Relaxed structures: InOCl on PtTe2

In the stack, the two sheets are strained by up to about 3% to share a cell.

The stack (Cl24In24O24Pt13Te26), relaxed in r2SCAN+rVV10:
111
Lattice="14.1993 0 0 -7.0996 12.3101 0 0 0 25.9614" pbc="T T F"
Te 8.193 0.315 6.989
Te 4.369 1.264 6.987
Te 0.542 2.21 6.987
Te 10.918 3.156 6.989
Te 7.099 4.104 6.989
Te 3.278 5.053 6.987
Te -0.546 5.998 6.988
Te 9.829 6.943 6.991
Te 6.008 7.889 6.992
Te 2.188 8.837 6.989
Te -1.638 9.782 6.988
Te -5.464 10.73 6.99
Te 4.913 11.677 6.991
Pt 14.197 0 8.404
Pt 10.376 0.947 8.407
Pt 6.554 1.893 8.402
Pt 2.729 2.843 8.398
Pt -1.095 3.79 8.402
Pt 9.283 4.736 8.409
Pt 5.461 5.681 8.409
Pt 1.64 6.63 8.405
Pt -2.184 7.575 8.406
Pt 8.192 8.522 8.41
Pt 4.371 9.468 8.408
Pt 0.548 10.415 8.401
Pt -3.277 11.363 8.399
Te 2.186 0.637 9.803
Te 12.56 1.586 9.819
Te 8.737 2.524 9.824
Te 4.91 3.468 9.814
Te 1.085 4.42 9.812
Te -2.733 5.369 9.824
Te 7.646 6.313 9.831
Te 3.824 7.257 9.826
Te 0.004 8.206 9.818
Te -3.818 9.158 9.82
Te 6.557 10.103 9.827
Te 2.735 11.044 9.822
Te -1.088 11.991 9.805
Cl 2.084 8.378 13.349
Cl 2.081 0.163 13.37
Cl 5.627 0.175 13.367
Cl 9.179 0.174 13.354
Cl 12.732 0.163 13.357
Cl -1.456 4.271 13.353
Cl 2.098 4.273 13.361
Cl 5.645 4.281 13.36
Cl 9.19 4.278 13.352
Cl -1.471 8.378 13.353
Cl 5.634 8.375 13.351
Cl 9.179 8.374 13.354
In 0.308 0.169 15.167
In 3.859 0.17 15.171
In 7.41 0.171 15.167
In 10.958 0.17 15.163
In 0.311 4.273 15.165
In 3.862 4.274 15.167
In 7.412 4.275 15.164
In 10.961 4.274 15.162
In -3.24 8.377 15.162
In 0.31 8.377 15.161
In 3.861 8.376 15.16
In 7.41 8.376 15.161
O 0.31 2.221 15.782
O 3.86 2.222 15.784
O 7.41 2.223 15.783
O 10.96 2.222 15.781
O -3.239 6.325 15.783
O 0.31 6.325 15.782
O 3.86 6.326 15.784
O 7.41 6.326 15.785
O -3.24 10.427 15.784
O 0.309 10.428 15.782
O 3.859 10.428 15.782
O 7.409 10.427 15.784
O 2.084 0.17 16.534
O 5.636 0.169 16.533
O 9.185 0.169 16.529
O 12.733 0.17 16.53
O -1.466 4.273 16.528
O 2.083 4.273 16.53
O 5.634 4.273 16.53
O 9.185 4.273 16.528
O -1.464 8.377 16.528
O 2.085 8.377 16.527
O 5.635 8.377 16.527
O 9.185 8.377 16.528
In -1.465 6.326 17.15
In 2.085 6.326 17.15
In 5.635 6.326 17.15
In 9.185 6.326 17.15
In 2.086 2.222 17.151
In 5.635 2.222 17.151
In 9.185 2.222 17.15
In 12.735 2.222 17.15
In -5.016 10.427 17.15
In -1.466 10.427 17.151
In 2.084 10.427 17.15
In 5.634 10.427 17.15
Cl 0.309 2.222 18.952
Cl 3.86 2.222 18.953
Cl 7.41 2.222 18.952
Cl 10.959 2.222 18.951
Cl -3.24 6.324 18.952
Cl 0.309 6.324 18.952
Cl 3.859 6.324 18.952
Cl 7.409 6.324 18.952
Cl -3.239 10.429 18.953
Cl 0.311 10.429 18.952
Cl 3.86 10.429 18.952
Cl 7.41 10.429 18.953
